Relaxed crystal structures

SiCH2 (P3m1), relaxed in r2SCAN:
{"group": "P3m1", "cell": {"a": 3.103, "c": 5.043}, "sites": [["Si", "1b", "1/3", "2/3", 0.5], ["C", "1c", "2/3", "1/3", 0.3907], ["H", "1b", "1/3", "2/3", 0.7965], ["H", "1c", "2/3", "1/3", 0.1722]]}

Si3C3H4 (Imm2), relaxed in r2SCAN:
{"group": "Imm2", "cell": {"a": 3.095, "b": 15.507, "c": 13.594}, "sites": [["Si", "2b", 0, 0.5, 0.8688], ["Si", "4d", 0, 0.0984, 0.209], ["Si", "4d", 0, 0.3017, 0.5495], ["Si", "2b", 0, 0.5, 0.5491], ["Si", "4d", 0, 0.0995, 0.889], ["Si", "2b", 0, 0.5, 0.2277], ["C", "2a", 0, 0, 0.2908], ["C", "4d", 0, 0.4006, 0.6307], ["C", "2a", 0, 0, 0.9702], ["C", "4d", 0, 0.1968, 0.9724], ["C", "4d", 0, 0.403, 0.3113], ["C", "2a", 0, 0, 0.651], ["H", "4d", 0, 0.4226, 0.9337], ["H", "4d", 0, 0.1764, 0.2737], ["H", "4d", 0, 0.2238, 0.6142], ["H", "4d", 0, 0.2548, 0.9258], ["H", "4d", 0, 0.3447, 0.2651], ["H", "4d", 0, 0.057, 0.6032]]}

Si3C3H4 (Imm2), relaxed in r2SCANh:
{"group": "Imm2", "cell": {"a": 3.091, "b": 15.514, "c": 13.584}, "sites": [["Si", "2b", 0, 0.5, 0.8688], ["Si", "4d", 0, 0.0982, 0.2091], ["Si", "4d", 0, 0.3021, 0.5498], ["Si", "2b", 0, 0.5, 0.5494], ["Si", "4d", 0, 0.0993, 0.8894], ["Si", "2b", 0, 0.5, 0.2282], ["C", "2a", 0, 0, 0.2908], ["C", "4d", 0, 0.4008, 0.6309], ["C", "2a", 0, 0, 0.9706], ["C", "4d", 0, 0.1964, 0.9728], ["C", "4d", 0, 0.4032, 0.3118], ["C", "2a", 0, 0, 0.6516], ["H", "4d", 0, 0.4226, 0.9337], ["H", "4d", 0, 0.1762, 0.2738], ["H", "4d", 0, 0.2243, 0.6146], ["H", "4d", 0, 0.2542, 0.9263], ["H", "4d", 0, 0.3451, 0.2656], ["H", "4d", 0, 0.0568, 0.6039]]}

Si6C6H7 (Cm), relaxed in r2SCAN:
{"group": "Cm", "cell": {"a": 20.597, "b": 3.093, "c": 12.944, "beta": 94.87}, "sites": [["Si", "2a", 0.466, 0, 0.8764], ["Si", "2a", 0.6364, 0, 0.1614], ["Si", "2a", 0.1609, 0, 0.3681], ["Si", "2a", 0.6849, 0, 0.5747], ["Si", "2a", 0.2096, 0, 0.7804], ["Si", "2a", 0.2654, 0, 0.2112], ["Si", "2a", 0.7893, 0, 0.4172], ["Si", "2a", 0.3133, 0, 0.6231], ["Si", "2a", 0.8381, 0, 0.8278], ["Si", "2a", 0.8937, 0, 0.2607], ["Si", "2a", 0.4171, 0, 0.4663], ["Si", "2a", 0.9412, 0, 0.6718], ["C", "2a", 0.0998, 0, 0.1003], ["C", "2a", 0.6252, 0, 0.3043], ["C", "2a", 0.1493, 0, 0.511], ["C", "2a", 0.6737, 0, 0.7179], ["C", "2a", 0.7271, 0, 0.1512], ["C", "2a", 0.2518, 0, 0.3542], ["C", "2a", 0.7758, 0, 0.5603], ["C", "2a", 0.3001, 0, 0.7664], ["C", "2a", 0.3562, 0, 0.2005], ["C", "2a", 0.8804, 0, 0.4032], ["C", "2a", 0.4042, 0, 0.6089], ["C", "2a", 0.9287, 0, 0.8144], ["H", "2a", 0.1996, 0, 0.8934], ["H", "2a", 0.8281, 0, 0.9408], ["H", "2a", 0.4563, 0, 0.9891], ["H", "2a", 0.9655, 0, 0.2504], ["H", "2a", 0.4888, 0, 0.4561], ["H", "2a", 0.0129, 0, 0.6608], ["H", "2a", 0.5375, 0, 0.8662], ["H", "2a", 0.107, 0, 0.0173], ["H", "2a", 0.7358, 0, 0.0684], ["H", "2a", 0.3646, 0, 0.1177], ["H", "2a", 0.0472, 0, 0.1075], ["H", "2a", 0.5726, 0, 0.3137], ["H", "2a", 0.0966, 0, 0.5194], ["H", "2a", 0.621, 0, 0.7268]]}

Si3C3H4 (C2221), relaxed in r2SCAN:
{"group": "C222_1", "cell": {"a": 19.122, "b": 14.452, "c": 4.407}, "sites": [["Si", "4a", 0.2846, 0, 0.5], ["Si", "4a", 0.1708, 0, 0], ["Si", "4a", 0.057, 0, 0.5], ["Si", "8c", 0.0567, 0.1508, 0.0012], ["Si", "8c", 0.1699, 0.1494, 0.5033], ["Si", "8c", 0.0563, 0.3012, 0.5021], ["C", "4b", 0, 0.0753, 0.75], ["C", "4b", 0, 0.2268, 0.25], ["C", "4b", 0, 0.3752, 0.75], ["C", "8c", 0.1139, 0.0755, 0.2488], ["C", "8c", 0.2267, 0.0731, 0.7429], ["C", "8c", 0.1121, 0.2239, 0.7423], ["H", "8c", 0.3314, 0.0589, 0.3109], ["H", "8c", 0.2159, 0.2101, 0.315], ["H", "8c", 0.1026, 0.3608, 0.3122], ["H", "8c", 0.2597, 0.1184, 0.8827], ["H", "8c", 0.146, 0.2683, 0.8812], ["H", "8c", 0.0336, 0.42, 0.8878]]}

Si6C6H7 (Cc), relaxed in r2SCAN:
{"group": "Cc", "cell": {"a": 12.912, "b": 23.687, "c": 5.371, "beta": 98.09}, "sites": [["Si", "4a", 0.6456, 0.1609, 0.5485], ["Si", "4a", 0.6422, 0.0969, 0.0483], ["Si", "4a", 0.6411, 0.0324, 0.5492], ["Si", "4a", 0.4476, 0.1618, 0.1502], ["Si", "4a", 0.4461, 0.0974, 0.6506], ["Si", "4a", 0.4453, 0.0326, 0.1513], ["Si", "4a", 0.2496, 0.1616, 0.7513], ["Si", "4a", 0.2487, 0.0975, 0.2525], ["Si", "4a", 0.2485, 0.0326, 0.7532], ["Si", "4a", 0.051, 0.1624, 0.3527], ["Si", "4a", 0.0511, 0.0977, 0.8537], ["Si", "4a", 0.0518, 0.0326, 0.3545], ["C", "4a", 0.5947, 0.1606, 0.2055], ["C", "4a", 0.5945, 0.0974, 0.7011], ["C", "4a", 0.5938, 0.0324, 0.2007], ["C", "4a", 0.3962, 0.1607, 0.8069], ["C", "4a", 0.3971, 0.0978, 0.3027], ["C", "4a", 0.3971, 0.0325, 0.8022], ["C", "4a", 0.1979, 0.1611, 0.408], ["C", "4a", 0.1996, 0.0978, 0.9045], ["C", "4a", 0.2003, 0.0325, 0.404], ["C", "4a", 0.0016, 0.161, 0.0095], ["C", "4a", 0.006, 0.0978, 0.5066], ["C", "4a", 0.0068, 0.0325, 0.0064], ["H", "4a", 0.7622, 0.16, 0.5903], ["H", "4a", 0.7591, 0.0961, 0.0857], ["H", "4a", 0.7581, 0.0322, 0.5879], ["H", "4a", 0.6132, 0.2136, 0.6669], ["H", "4a", 0.4111, 0.2142, 0.2647], ["H", "4a", 0.2136, 0.2144, 0.8653], ["H", "4a", 0.0133, 0.2145, 0.4685], ["H", "4a", 0.9158, 0.1594, 0.9823], ["H", "4a", 0.9199, 0.0971, 0.4782], ["H", "4a", 0.9206, 0.0323, 0.9777], ["H", "4a", 0.6228, 0.199, 0.1216], ["H", "4a", 0.4239, 0.1993, 0.7232], ["H", "4a", 0.2266, 0.1993, 0.3239], ["H", "4a", 0.0236, 0.2, 0.9204]]}

Si6C6H7 (Cm), relaxed in r2SCAN:
{"group": "Cm", "cell": {"a": 26.778, "b": 3.089, "c": 10.188, "beta": 90.21}, "sites": [["Si", "2a", 0.3827, 0, 0.7549], ["Si", "2a", 0.7846, 0, 0.7491], ["Si", "2a", 0.1855, 0, 0.7495], ["Si", "2a", 0.5865, 0, 0.7542], ["Si", "2a", 0.053, 0, 0.5086], ["Si", "2a", 0.6515, 0, 0.5039], ["Si", "2a", 0.2512, 0, 0.5029], ["Si", "2a", 0.851, 0, 0.5041], ["Si", "2a", 0.3831, 0, 0.2551], ["Si", "2a", 0.784, 0, 0.2553], ["Si", "2a", 0.184, 0, 0.256], ["Si", "2a", 0.5838, 0, 0.2564], ["C", "2a", 0.0545, 0, 0.6942], ["C", "2a", 0.6523, 0, 0.6912], ["C", "2a", 0.2518, 0, 0.69], ["C", "2a", 0.8514, 0, 0.6914], ["C", "2a", 0.3824, 0, 0.4408], ["C", "2a", 0.7844, 0, 0.4425], ["C", "2a", 0.1845, 0, 0.443], ["C", "2a", 0.5846, 0, 0.4436], ["C", "2a", 0.0526, 0, 0.1946], ["C", "2a", 0.6506, 0, 0.2], ["C", "2a", 0.2506, 0, 0.199], ["C", "2a", 0.8504, 0, 0.1965], ["H", "2a", 0.3815, 0, 0.9013], ["H", "2a", 0.7849, 0, 0.8959], ["H", "2a", 0.186, 0, 0.8963], ["H", "2a", 0.5877, 0, 0.9007], ["H", "2a", 0.4365, 0, 0.7181], ["H", "2a", 0.4359, 0, 0.21], ["H", "2a", 0.9995, 0, 0.4666], ["H", "2a", 0.0551, 0, 0.0871], ["H", "2a", 0.6503, 0, 0.0919], ["H", "2a", 0.2503, 0, 0.0909], ["H", "2a", 0.8496, 0, 0.0886], ["H", "2a", 0.4212, 0, 0.4754], ["H", "2a", 0.0129, 0, 0.2196], ["H", "2a", 0.016, 0, 0.731]]}

Si7C7H9 (Cm), relaxed in r2SCAN:
{"group": "Cm", "cell": {"a": 41.907, "b": 3.094, "c": 7.688, "beta": 95.97}, "sites": [["Si", "2a", 0.4781, 0, 0.8778], ["Si", "2a", 0.9145, 0, 0.8324], ["Si", "2a", 0.3505, 0, 0.7907], ["Si", "2a", 0.7865, 0, 0.7508], ["Si", "2a", 0.2225, 0, 0.7124], ["Si", "2a", 0.6585, 0, 0.6755], ["Si", "2a", 0.0944, 0, 0.6397], ["Si", "2a", 0.9583, 0, 0.538], ["Si", "2a", 0.3943, 0, 0.4934], ["Si", "2a", 0.83, 0, 0.4522], ["Si", "2a", 0.2657, 0, 0.4126], ["Si", "2a", 0.7014, 0, 0.3746], ["Si", "2a", 0.1371, 0, 0.3381], ["Si", "2a", 0.5727, 0, 0.3006], ["C", "2a", 0.9577, 0, 0.7835], ["C", "2a", 0.3936, 0, 0.7401], ["C", "2a", 0.8295, 0, 0.6991], ["C", "2a", 0.2655, 0, 0.6596], ["C", "2a", 0.7014, 0, 0.6217], ["C", "2a", 0.1373, 0, 0.5855], ["C", "2a", 0.5741, 0, 0.5469], ["C", "2a", 0.4376, 0, 0.448], ["C", "2a", 0.8732, 0, 0.4053], ["C", "2a", 0.3088, 0, 0.3646], ["C", "2a", 0.7444, 0, 0.3255], ["C", "2a", 0.1801, 0, 0.288], ["C", "2a", 0.6158, 0, 0.2512], ["C", "2a", 0.0522, 0, 0.2108], ["H", "2a", 0.4777, 0, 0.0714], ["H", "2a", 0.9141, 0, 0.0268], ["H", "2a", 0.3503, 0, 0.9852], ["H", "2a", 0.7865, 0, 0.9454], ["H", "2a", 0.2226, 0, 0.9071], ["H", "2a", 0.6588, 0, 0.8703], ["H", "2a", 0.0944, 0, 0.8342], ["H", "2a", 0.5123, 0, 0.8407], ["H", "2a", 0.9924, 0, 0.4986], ["H", "2a", 0.4382, 0, 0.3053], ["H", "2a", 0.8735, 0, 0.2622], ["H", "2a", 0.309, 0, 0.2215], ["H", "2a", 0.7445, 0, 0.1823], ["H", "2a", 0.18, 0, 0.1447], ["H", "2a", 0.616, 0, 0.1081], ["H", "2a", 0.052, 0, 0.0679], ["H", "2a", 0.0272, 0, 0.2407], ["H", "2a", 0.5493, 0, 0.5823]]}

Si7C7H9 (C2/m), relaxed in r2SCAN:
{"group": "C2/m", "cell": {"a": 42.484, "b": 3.111, "c": 7.551, "beta": 96.04}, "sites": [["Si", "4i", 0.3097, 0, 0.0511], ["Si", "4i", 0.873, 0, 0.088], ["Si", "4i", 0.4366, 0, 0.123], ["Si", "4i", 0.0003, 0, 0.1576], ["Si", "4i", 0.5639, 0, 0.1923], ["Si", "4i", 0.1276, 0, 0.2272], ["Si", "4i", 0.6916, 0, 0.2636], ["C", "4i", 0.8306, 0, 0.1428], ["C", "4i", 0.3943, 0, 0.1785], ["C", "4i", 0.9579, 0, 0.213], ["C", "4i", 0.5216, 0, 0.2475], ["C", "4i", 0.0853, 0, 0.2823], ["C", "4i", 0.649, 0, 0.3165], ["C", "4i", 0.2117, 0, 0.3566], ["H", "4i", 0.8308, 0, 0.2889], ["H", "4i", 0.3944, 0, 0.3248], ["H", "4i", 0.9581, 0, 0.3594], ["H", "4i", 0.5218, 0, 0.3939], ["H", "4i", 0.0854, 0, 0.4286], ["H", "4i", 0.6492, 0, 0.463], ["H", "4i", 0.2121, 0, 0.5025], ["H", "4i", 0.2364, 0, 0.3271], ["H", "4i", 0.2767, 0, 0.103]]}

SiC4H12 (I-43m), relaxed in r2SCAN:
{"group": "I-43m", "cell": {"a": 7.273}, "sites": [["Si", "2a", 0, 0, 0], ["C", "8c", 0.1486, 0.1486, 0.1486], ["H", "24g", 0.2371, 0.2371, 0.0653]]}

Si7C7H9 (Cm), relaxed in r2SCAN:
{"group": "Cm", "cell": {"a": 15.313, "b": 3.094, "c": 21.64, "beta": 95.61}, "sites": [["Si", "2a", 0.3053, 0, 0.1138], ["Si", "2a", 0.8009, 0, 0.2361], ["Si", "2a", 0.2983, 0, 0.3591], ["Si", "2a", 0.7967, 0, 0.4823], ["Si", "2a", 0.2959, 0, 0.6055], ["Si", "2a", 0.7959, 0, 0.7287], ["Si", "2a", 0.2967, 0, 0.852], ["Si", "2a", 0.6396, 0, 0.1406], ["Si", "2a", 0.1358, 0, 0.2637], ["Si", "2a", 0.6335, 0, 0.3874], ["Si", "2a", 0.1321, 0, 0.5112], ["Si", "2a", 0.6316, 0, 0.635], ["Si", "2a", 0.1319, 0, 0.7589], ["Si", "2a", 0.632, 0, 0.883], ["C", "2a", 0.7638, 0, 0.1503], ["C", "2a", 0.2604, 0, 0.2735], ["C", "2a", 0.7582, 0, 0.3968], ["C", "2a", 0.2568, 0, 0.5201], ["C", "2a", 0.7563, 0, 0.6434], ["C", "2a", 0.2566, 0, 0.7668], ["C", "2a", 0.756, 0, 0.8885], ["C", "2a", 0.1004, 0, 0.1779], ["C", "2a", 0.5974, 0, 0.3017], ["C", "2a", 0.0955, 0, 0.4256], ["C", "2a", 0.5943, 0, 0.5495], ["C", "2a", 0.0941, 0, 0.6735], ["C", "2a", 0.5944, 0, 0.7975], ["C", "2a", 0.0931, 0, 0.9199], ["H", "2a", 0.4032, 0, 0.1209], ["H", "2a", 0.8991, 0, 0.2435], ["H", "2a", 0.3965, 0, 0.3663], ["H", "2a", 0.8948, 0, 0.4891], ["H", "2a", 0.394, 0, 0.612], ["H", "2a", 0.894, 0, 0.735], ["H", "2a", 0.3948, 0, 0.8585], ["H", "2a", 0.2771, 0, 0.0459], ["H", "2a", 0.6099, 0, 0.0729], ["H", "2a", 0.0283, 0, 0.1718], ["H", "2a", 0.5252, 0, 0.2962], ["H", "2a", 0.0232, 0, 0.4203], ["H", "2a", 0.5221, 0, 0.5444], ["H", "2a", 0.0218, 0, 0.6686], ["H", "2a", 0.5221, 0, 0.7922], ["H", "2a", 0.0212, 0, 0.9162], ["H", "2a", 0.1161, 0, 0.9696], ["H", "2a", 0.7812, 0, 0.9379]]}
